Relaxed structures: amorphous As24Sb23Ge11.5Se41.5

A learned potential made each cell by melting and quenching, and set its density. DFT then relaxed only the atoms.

A cell of the glass (As19Ge9Sb19Se33), relaxed in r2SCAN-D3:
80
Lattice="13.325 0 0 0 13.325 0 0 0 13.325" pbc="T T T"
Se 0.242 11.924 0.007
As 1.405 5.578 0.2
Se 4.731 3.975 0.328
Sb 1.64 1.906 0.776
Se 10.573 2.07 0.841
Sb 8.847 0.165 1.036
Ge 5.488 1.849 1.037
Sb 7.095 8.124 1.025
Se 9.579 8.908 0.962
Se 3.665 0.324 1.135
Se 8.086 5.14 1.594
As 2.799 4.171 1.773
Se 2.972 8.994 1.987
Ge 9.965 3.799 2.37
Se 11.18 11.686 2.522
Sb 0.441 11.925 2.59
Sb 12.518 4.553 2.672
Se 0.568 1.217 3.102
Se 6.562 1.916 3.174
Se 6.46 10.877 3.226
Se 12.277 7.029 3.344
Sb 6.283 4.517 3.386
Ge 4.523 9.537 3.668
Sb 1.389 8.783 4.226
As 9.981 12.927 4.26
Se 2.604 6.532 4.532
As 9.45 2.943 4.626
Se 5.74 7.684 4.662
Ge 2.792 1.292 4.833
Se 9.487 8.94 4.866
Ge 7.205 9.501 5.095
As 11.823 3.633 5.156
As 8.118 4.957 5.311
Se 3.156 10.527 5.287
Sb 10.828 6.116 5.485
Sb 12.344 0.205 5.687
Se 1.954 3.356 5.806
Ge 10.105 11.043 5.832
Se 5.555 13.209 6.18
Se 12.421 10.981 6.333
Sb 8.046 0.483 6.657
Se 1.849 13.21 6.766
Sb 2.329 6.211 7.087
Se 0.296 7.897 7.137
As 7.008 10.012 7.491
Ge 7.442 4.263 7.615
Se 5.219 5.204 7.616
As 5.062 11.524 7.819
As 8.839 11.575 7.884
Se 11.238 0.76 7.988
As 10.564 3.066 8.033
Sb 1.37 1.998 8.214
Sb 11.229 6.614 8.428
Se 3.734 8.198 8.39
As 12.627 4.36 8.604
As 4.013 2.149 8.748
Sb 1.628 9.638 8.826
Sb 7.311 1.949 9.023
Se 8.605 5.882 9.004
As 4.593 4.331 9.791
Se 6.137 12.282 9.884
As 2.445 5.589 10.113
As 9.653 2.313 10.194
Se 0.585 0.255 10.328
As 2.426 12.159 10.332
Se 9.074 9.198 10.475
Sb 6.488 8.937 10.684
Sb 4.312 0.594 10.912
Sb 12.387 3.517 11.123
Ge 8.839 4.538 11.287
As 1.019 8.921 11.423
As 1.636 3.924 11.717
Se 11.066 5.494 12.046
Se 6.706 6.788 12.145
Sb 3.039 7.262 12.108
Se 9.883 12.435 12.19
Ge 8.955 10.335 12.523
As 2.223 10.852 12.468
Se 7.056 1.215 12.723
Se 6.523 10.438 12.961

A cell of the glass (As20Ge9Sb18Se34), relaxed in r2SCAN-D3:
81
Lattice="13.3731 0 0 0 13.3731 0 0 0 13.3731" pbc="T T T"
Se 3.626 6.355 0.181
Sb 12.253 6.185 0.476
Sb 6.942 11.521 0.516
As 3.578 12.978 0.49
As 1.555 2.409 0.565
Se 10.732 12.524 0.641
As 12.424 2.849 0.926
As 8.333 5.348 1.026
Ge 6.612 1.764 1.196
Ge 1.928 8.999 1.272
Ge 9.718 9.14 1.412
Se 4.592 3.001 1.687
Ge 12.07 0.624 2.009
As 10.2 6.512 2.19
Se 7.22 9.497 2.214
Sb 8.748 2.967 2.28
Se 0.628 6.758 2.417
Se 0.294 10.478 2.443
Se 6.375 13.122 2.477
Sb 1.09 12.935 2.615
Sb 4.299 6.256 2.718
As 7.023 6.359 2.918
Se 3.777 8.897 3.035
Se 10.612 0.667 3.88
As 10.988 4.797 3.859
Sb 7.237 4.161 4.498
Se 10.186 10.056 4.542
Ge 12.994 6.139 4.579
Sb 7.614 10.494 4.77
Se 1.588 4.896 5.148
Sb 1.817 9.454 5.091
Sb 12.425 12.66 5.213
Se 7.828 0.84 5.616
Se 9.394 5.155 5.62
Se 6.845 8.122 5.613
Se 2.162 11.863 5.995
As 0.465 1.381 6.185
Se 12.781 7.849 6.167
Se 11.817 2.725 6.418
Sb 5.667 13.111 6.629
Se 4.18 1.858 6.909
Se 3.475 8.387 6.86
Sb 10.191 8.89 6.851
As 1.444 4.261 7.455
Se 8.27 10.802 7.648
As 8.586 1.623 7.786
Sb 11.216 12.66 7.836
As 12.428 4.561 7.855
Sb 6.435 8.99 8.047
Se 7.317 3.604 8.249
Se 11.985 10.201 8.217
As 0.12 0.618 8.51
As 1.82 8.564 8.576
Sb 1.565 11.812 8.787
Ge 2.071 6.145 8.949
As 6.803 0.259 8.988
As 5.388 2.336 8.967
Se 4.388 5.598 9.074
Se 7.794 7.097 9.261
As 4.016 12.721 9.792
Sb 12.846 3.649 10.388
Se 10.694 0.975 10.668
Se 2.85 9.051 10.765
As 4.732 10.607 10.788
Sb 5.751 6.853 10.925
Se 0.824 5.837 10.97
Se 9.604 10.949 11.022
Sb 10.42 8.46 11.142
Se 0.119 11.323 11.234
Se 10.551 4.62 11.252
As 2.71 2.861 11.72
Ge 11.409 12.298 11.708
Ge 4.16 0.783 11.839
Se 6.487 4.482 11.842
Se 6.616 1.076 12.237
Sb 10.244 2.481 12.753
Se 8.493 8.125 12.867
Ge 4.402 4.174 12.958
Se 12.241 8.691 13.025
As 1.205 0.009 13.33
As 4.351 10.755 13.252

A cell of the glass (As19Ge9Sb19Se33), relaxed in r2SCAN-D3:
80
Lattice="13.325 0 0 0 13.325 0 0 0 13.325" pbc="T T T"
Se 0.788 1.386 0.835
As 7.834 3.933 0.81
Ge 9.47 5.989 0.987
Se 1.812 11.031 1.036
Se 8.108 1.194 1.102
As 11.273 12.291 1.168
Ge 8.105 9.665 1.333
Se 5.741 4.853 1.572
As 11.849 1.314 1.703
Sb 3.685 7.655 1.717
Se 1.955 5.663 1.837
Se 11.206 4.692 2.044
Se 5.713 10.169 1.978
Sb 0.091 7.46 2.16
As 1.943 9.382 2.817
Se 8.58 7.459 2.854
Ge 6.597 6.171 3.356
Se 11.032 9.363 3.357
Se 3.108 2.654 3.489
Sb 12.258 11.667 3.554
Sb 8.116 11.532 4.024
Se 6.459 0.275 4.068
As 0.724 3.202 4.114
Se 4.705 7.276 4.152
Sb 2.764 0.095 4.376
Se 13.301 6.642 4.647
Sb 8.826 1.831 4.662
As 0.203 0.897 4.942
As 10.26 12.78 4.952
Se 7.324 4.735 5.128
Ge 11.926 8.396 5.37
Se 4.617 10.757 5.536
Se 11.058 3.657 5.744
Sb 3.83 3.261 6.04
Se 0.044 10.213 5.983
As 8.345 8.948 6.101
Ge 9.374 5.385 6.353
As 1.199 3.888 6.495
Sb 5.941 12.99 6.597
As 3.472 0.772 6.834
Sb 8.764 11.545 6.939
Se 8.015 1.698 7.033
As 10.233 7.666 7.023
As 0.595 1.616 7.296
Ge 4.747 9.648 7.613
Se 3.216 7.793 7.687
Sb 11.271 2.041 7.862
As 6.926 8.571 8.14
Sb 6.035 5.191 8.389
Sb 0.847 10.101 8.472
Se 8.654 4.941 8.585
Se 5.326 2.746 8.889
Se 12.412 11.937 8.867
Se 13.133 7.825 9.229
Se 4.301 11.317 9.244
As 7.464 10.567 9.527
Se 11.821 3.791 9.71
Ge 2.092 7.371 9.84
Se 2.275 4.997 9.903
Se 9.735 9.932 10.092
As 0.335 2.359 10.392
Se 7.061 0.303 10.759
Sb 9.099 7.608 11.106
Sb 5.262 9.635 11.123
Sb 13.217 12.969 11.125
Ge 5.988 2.366 11.156
Sb 5.811 5.918 11.18
Se 10.71 0.297 11.416
As 7.637 4.083 11.687
Se 2.536 8.639 11.754
As 3.458 4.852 12.057
Se 3.941 2.54 12.414
As 9.842 11.633 12.512
As 0.407 3.327 12.702
Se 7.274 8.229 12.846
Se 10.928 7.35 12.908
Ge 7.601 12.775 12.954
Sb 11.066 3.137 13.202
Sb 12.851 10.573 13.164
Sb 5.18 11.648 13.27

A cell of the glass (As20Ge10Sb18Se34), relaxed in r2SCAN-D3:
82
Lattice="13.4209 0 0 0 13.4209 0 0 0 13.4209" pbc="T T T"
Se 4.046 5.846 0.079
As 3.984 11.644 0.164
Se 0.223 2.341 0.304
Se 7.548 7.55 0.273
As 4.186 2.058 0.429
As 2.124 13.419 0.36
Se 10.464 9.991 0.523
Se 10.29 1.728 0.716
Se 7.473 4.319 0.741
Sb 5.08 8.14 0.775
Se 0.091 8.069 1.148
Sb 13.123 5.466 1.32
Sb 8.555 11.6 1.353
Ge 8.255 2.408 1.703
Sb 4.935 4.213 1.936
Se 10.578 6.119 1.917
Ge 11.376 8.327 2.1
Se 6.58 0.772 2.329
Se 0.603 10.969 2.445
Se 2.25 3.759 3.048
Se 7.246 10.124 3.039
Se 9.976 12.765 3.171
Sb 5.371 7 3.361
As 2.863 7.691 3.444
Se 4.102 11.891 3.502
Sb 0.192 13.243 3.666
Se 12.456 2.896 4.07
Ge 8.018 0.295 4.212
As 11.366 9.666 4.169
Se 8.524 2.74 4.359
Sb 2.911 0.508 4.569
Ge 8.965 9.471 4.564
As 13.374 6.501 4.79
Sb 2.816 10.023 4.795
Se 8.52 7.084 5.003
Ge 2.816 4.468 5.197
Ge 10.645 2.466 5.5
Se 5.084 3.785 5.452
As 2.237 6.841 5.682
Ge 13.056 4.374 5.883
Ge 11.79 8.024 6.027
Sb 6.592 12.265 6.017
Sb 5.985 7.363 6.19
As 0.207 12.028 6.16
Se 10.418 0.27 6.401
Se 8.662 10.816 6.536
Se 4.691 9.628 6.571
Se 1.528 3.42 6.94
Se 2.356 12.833 6.923
Se 11.079 4.1 7.182
Ge 9.632 6.869 7.257
As 12.541 0.334 7.563
As 13.324 9.186 7.593
Ge 5.404 3.887 7.81
Sb 7.475 0.865 8.051
Se 7.702 4.495 8.088
Se 7.596 8.308 8.254
As 11.314 10.158 8.709
As 4.947 1.688 8.818
Se 4.34 5.763 8.859
Se 13.218 7.122 8.981
Sb 4.852 11 9.553
Se 8.051 12.276 9.62
As 12.166 12.301 9.583
Sb 6.748 6.305 9.804
Se 2.324 10.639 9.936
Se 9.921 1.876 10.032
Sb 12.05 8.554 10.775
As 10.07 13.064 10.788
As 5.418 2.915 10.899
Se 9.72 7.349 11
Se 5.527 9.037 11.096
As 2.322 0.606 11.368
As 4.505 12.872 11.564
As 12.885 3.24 11.693
As 3.097 2.925 11.823
Sb 8.205 9.275 11.934
Sb 10.23 3.427 12.166
Se 13.207 5.615 12.156
As 6.061 1.149 12.462
Sb 2.295 9.855 12.455
Sb 0.161 11.662 13.33

A cell of the glass (As19Ge9Sb19Se33), relaxed in r2SCAN-D3:
80
Lattice="13.325 0 0 0 13.325 0 0 0 13.325" pbc="T T T"
As 7.947 2.829 0.114
Sb 6.101 10.951 0.065
As 11.226 1.4 0.235
Se 7.057 5.061 0.318
Sb 10.17 7.937 0.34
Se 0.827 0.368 0.524
Sb 3.365 0.073 0.72
As 11.9 11.408 0.692
Se 12.659 7.62 1.089
Se 4.957 7.775 1.066
Se 3.831 3.245 1.17
Sb 1.815 4.848 1.288
Se 2.174 9.866 1.338
Se 9.967 10.291 1.555
Se 6.599 13.09 1.563
Se 10.651 4.46 1.839
As 6.991 8.058 2.197
As 10.025 0.637 2.267
Ge 0.065 12.46 2.553
Sb 8.724 2.946 2.695
Sb 3.052 6.977 2.754
As 12.134 1.222 3.346
As 4.69 3.039 3.37
As 7.234 6.127 3.628
Se 1.177 4.578 3.845
Ge 4.903 5.448 3.948
Se 10.412 7.35 3.852
As 6.324 9.86 3.916
Se 3.387 12.416 3.924
Sb 5.956 12.622 4.006
Se 0.559 9.055 4.41
As 2.507 2.659 4.477
Sb 11.306 9.676 4.607
Se 4.393 8.946 4.945
As 8.217 9.795 5.449
Ge 11.493 0.697 5.612
Sb 8.487 7.164 5.797
Sb 13.24 7.143 6.023
Se 9.259 13.065 5.96
Sb 3.13 10.956 6.083
Se 4.696 5.553 6.311
As 7.182 3.467 6.54
Se 10.939 2.858 6.563
Ge 3.52 3.54 6.575
As 13.069 12.445 6.622
Se 5.354 1.952 6.926
Ge 8.908 1.779 7.115
Se 11.405 8.708 7.103
Se 2.092 7.611 7.352
Ge 6.849 10.137 7.5
As 5.192 11.92 7.523
Sb 1.706 0.518 7.741
Se 6.38 7.898 8.023
Sb 11.817 11.341 8.714
As 0.409 2.691 8.757
As 2.623 3.68 8.844
Ge 7.471 3.712 9.003
Se 12.551 5.723 9.012
Ge 1.618 5.96 8.977
Se 0.769 10.231 9.266
Se 8.246 10.928 9.291
Se 8.421 1.552 9.458
Sb 8.753 8.35 9.614
As 4.335 10.982 9.685
Se 5.537 4.503 10.144
Se 9.054 5.195 10.057
Sb 2.019 12.32 10.193
Se 12.082 0.058 10.317
Sb 5.919 12.691 11.012
Se 0.497 2.801 11.196
Se 1.976 6.614 11.255
Ge 7.131 5.748 11.403
Se 10.939 8.817 11.37
Sb 13.034 5.291 11.544
Se 7.107 8.093 11.625
Se 4.112 1.115 11.784
Sb 10.398 12.673 12.116
Sb 0.241 9.496 12.885
As 10.243 3.562 12.96
As 3.483 10.962 12.967

A cell of the glass (As19Ge9Sb19Se34), relaxed in r2SCAN-D3:
81
Lattice="13.3842 0 0 0 13.3842 0 0 0 13.3842" pbc="T T T"
Se 5.928 0.832 0.274
As 0.485 4.67 0.389
Se 7.447 4.355 0.467
As 11.445 5.107 0.506
Ge 3.622 1.026 0.744
Se 2.802 8.004 0.869
Se 6.79 10.411 0.99
As 2.645 12.217 1.135
Se 12.36 1.784 1.257
Se 12.317 8.027 1.273
Sb 13.194 10.608 1.289
Sb 9.635 3.101 1.446
Se 10.822 11.597 1.46
Sb 1.041 6.668 2.157
Se 3.039 2.357 2.641
Sb 0.793 0.938 2.975
As 4.011 11.237 3.047
Se 8.545 1.061 3.098
Se 8.977 7.992 3.131
Se 5.839 12.843 3.429
Sb 5.746 5.162 3.491
Se 5.506 7.763 3.644
Sb 11.269 8.989 3.671
Sb 10.741 0.487 4.201
Se 2.557 12.229 4.729
Se 3.508 5.032 4.844
Ge 4.037 0.792 5.128
Sb 0.198 3.302 5.07
Se 12.34 7.085 5.081
Se 7.645 4.945 5.259
Se 11.052 2.838 5.359
Ge 4.164 7.234 5.559
Sb 8.164 7.508 5.554
Se 2.492 8.88 5.59
Sb 6.695 11.534 5.591
Ge 9.237 12.534 6.099
Se 10.383 10.395 6.161
Se 1.388 1.375 6.384
As 10.571 7.115 6.747
Se 5.326 12.864 7.357
Se 0.237 4.881 7.518
Sb 0.11 11.766 7.536
Sb 6.346 1.991 7.733
As 5.334 6.986 7.717
Se 4.276 3.913 8.015
Ge 2.337 8.896 7.995
As 5.857 9.414 8.109
Sb 11.204 4.911 8.247
As 9.091 1.879 8.612
Sb 10.234 9.075 8.573
Se 0.069 9.379 8.618
As 9.335 12.847 8.595
As 3.147 6.734 8.845
As 12.227 1.804 8.868
Sb 1.542 1.871 8.959
Se 1.873 12.677 9.23
As 11.717 12.805 9.281
As 3.926 10.199 9.371
Se 11.541 6.816 10.133
Se 6.898 5.436 10.153
Se 5.875 1.663 10.286
Ge 4.982 3.862 10.262
Sb 7.514 9.377 10.267
As 3.93 8.114 10.742
Se 7.178 11.911 10.839
As 9.488 2.457 11.041
As 11.955 2.79 11.11
As 1.48 5.248 11.581
Ge 8.442 4.667 11.746
Sb 1.586 7.892 11.95
Ge 10.286 6.258 12.097
Se 13.258 10.825 12.116
Sb 11.006 12.238 12.22
Se 2.555 2.12 12.268
As 3.653 4.266 12.362
Se 3.548 11.399 12.435
As 12.816 0.874 12.45
Ge 5.835 11.937 12.812
Se 9.485 8.376 12.897
Se 9.082 1.179 13.009
Sb 6.841 8.236 12.96
